Relaxed crystal structures

Bi2OS2 (C2/m), relaxed in r2SCAN+rVV10:
{"group": "C2/m", "cell": {"a": 10.982, "b": 4.106, "c": 10.549, "beta": 102.11}, "sites": [["Bi", "4i", 0.1117, 0, 0.3828], ["Bi", "4i", 0.1982, 0, 0.863], ["O", "4i", 0.2416, 0, 0.0704], ["S", "4i", 0.3475, 0, 0.4096], ["S", "4i", 0.4176, 0, 0.796]]}

As2OS2 (P-1), relaxed in r2SCAN+rVV10:
{"group": "P-1", "cell": {"a": 5.54, "b": 7.959, "c": 10.448, "alpha": 101.62, "beta": 102.68, "gamma": 110.43}, "sites": [["As", "2i", 0.0014, 0.177, 0.1168], ["As", "2i", 0.0592, 0.6901, 0.1216], ["As", "2i", 0.3195, 0.8423, 0.5604], ["As", "2i", 0.4062, 0.3884, 0.6657], ["O", "2i", -0.0005, 0.3895, 0.0635], ["O", "2i", 0.0811, 0.9129, 0.0688], ["S", "2i", 0.2204, 0.5549, 0.4042], ["S", "2i", 0.233, 0.0153, 0.4117], ["S", "2i", 0.4806, 0.2221, 0.8133], ["S", "2i", 0.4722, 0.3116, 0.2017]]}

As2OSe2 (P-1), relaxed in r2SCAN+rVV10:
{"group": "P-1", "cell": {"a": 5.719, "b": 8.147, "c": 10.767, "alpha": 101.67, "beta": 103.09, "gamma": 109.51}, "sites": [["As", "2i", 0.0064, 0.1852, 0.1133], ["As", "2i", 0.0605, 0.6958, 0.1188], ["As", "2i", 0.3223, 0.8454, 0.5672], ["As", "2i", 0.4005, 0.3886, 0.6603], ["O", "2i", 0.0072, 0.3902, 0.062], ["O", "2i", 0.0736, 0.9078, 0.0662], ["Se", "2i", 0.2066, 0.5459, 0.4016], ["Se", "2i", 0.2232, 0.0201, 0.4093], ["Se", "2i", 0.4673, 0.2155, 0.8155], ["Se", "2i", 0.4869, 0.3046, 0.1983]]}

As2OS2 (P-1), relaxed in r2SCAN+D4:
{"group": "P-1", "cell": {"a": 5.557, "b": 7.983, "c": 10.508, "alpha": 101.64, "beta": 102.85, "gamma": 110.35}, "sites": [["As", "2i", -0.0002, 0.1781, 0.1158], ["As", "2i", 0.0601, 0.6914, 0.121], ["As", "2i", 0.3201, 0.8422, 0.5588], ["As", "2i", 0.4091, 0.389, 0.6664], ["O", "2i", -0.0031, 0.3888, 0.0629], ["O", "2i", 0.0808, 0.9124, 0.0685], ["S", "2i", 0.2208, 0.5561, 0.4039], ["S", "2i", 0.2337, 0.015, 0.412], ["S", "2i", 0.4816, 0.2227, 0.8126], ["S", "2i", 0.4689, 0.312, 0.2024]]}
